Relaxed structures from a DFT study of gaseous SnHEt3; name: triethylhydridotin

They can include metastable forms and fragments. An ion may have rearranged or come apart. Learned potentials proposed many of the starting structures.

The neutral form of SnHEt3 (6 C, 16 H and 1 Sn atoms, singlet), relaxed in ωB97X-D3(BJ):
23
pbc="F F F"
Sn -0.161 0.614 0.542
H -1.012 1.527 1.723
C -2.585 -0.907 -0.57
C -1.25 -1.183 0.128
H -2.439 -0.38 -1.528
H -3.241 -0.273 0.049
H -3.14 -1.835 -0.79
H -1.409 -1.725 1.074
H -0.611 -1.83 -0.496
C 0.621 0.867 -2.401
C 0.006 1.717 -1.285
H 1.633 0.518 -2.134
H 0.015 -0.031 -2.605
H 0.708 1.425 -3.349
H 0.611 2.619 -1.101
H -0.998 2.07 -1.572
C 1.718 -0.817 2.507
C 1.78 0.117 1.295
H 2.723 -1.073 2.885
H 1.162 -0.358 3.342
H 1.21 -1.764 2.262
H 2.352 -0.349 0.476
H 2.307 1.052 1.548

The cation of SnHEt3 (6 C, 16 H and 1 Sn atoms, charge +1, doublet), relaxed in ωB97X-D3(BJ):
23
pbc="F F F"
Sn -0.904 0.135 0.522
H -2.375 0.836 0.038
C 0.396 2.807 1.314
C 0.361 1.333 1.722
H 0.84 2.949 0.317
H -0.609 3.257 1.307
H 1.009 3.384 2.023
H -0.033 1.211 2.747
H 1.361 0.874 1.719
C 0.661 -2.496 0.575
C -0.778 -1.976 0.581
H 1.189 -2.245 -0.359
H 0.673 -3.593 0.666
H 1.249 -2.093 1.414
H -1.305 -2.265 1.507
H -1.375 -2.376 -0.253
C -0.382 -0.358 -2.618
C 0.28 0.504 -1.61
H -0.223 -1.431 -2.44
H -1.455 -0.139 -2.735
H 0.087 -0.128 -3.6
H 0.057 1.581 -1.602
H 1.275 0.226 -1.234

The anion of SnHEt3 (6 C, 16 H and 1 Sn atoms, charge -1, doublet), relaxed in ωB97X-D3(BJ):
23
pbc="F F F"
Sn -0.029 0.575 0.875
H -1.667 1.472 1.163
C -2.189 -1.111 -0.667
C -1.04 -1.306 0.324
H -1.827 -0.676 -1.615
H -2.938 -0.407 -0.265
H -2.718 -2.052 -0.922
H -1.412 -1.795 1.244
H -0.274 -1.981 -0.101
C -0.762 2.452 -1.586
C 0.306 1.467 -1.112
H -1.754 1.971 -1.636
H -0.869 3.292 -0.878
H -0.55 2.884 -2.586
H 0.401 0.625 -1.824
H 1.297 1.956 -1.089
C 2.225 -1.428 1.998
C 2.062 -0.39 0.894
H 3.218 -1.923 2.013
H 2.075 -0.969 2.993
H 1.468 -2.228 1.906
H 2.167 -0.844 -0.11
H 2.809 0.419 0.982
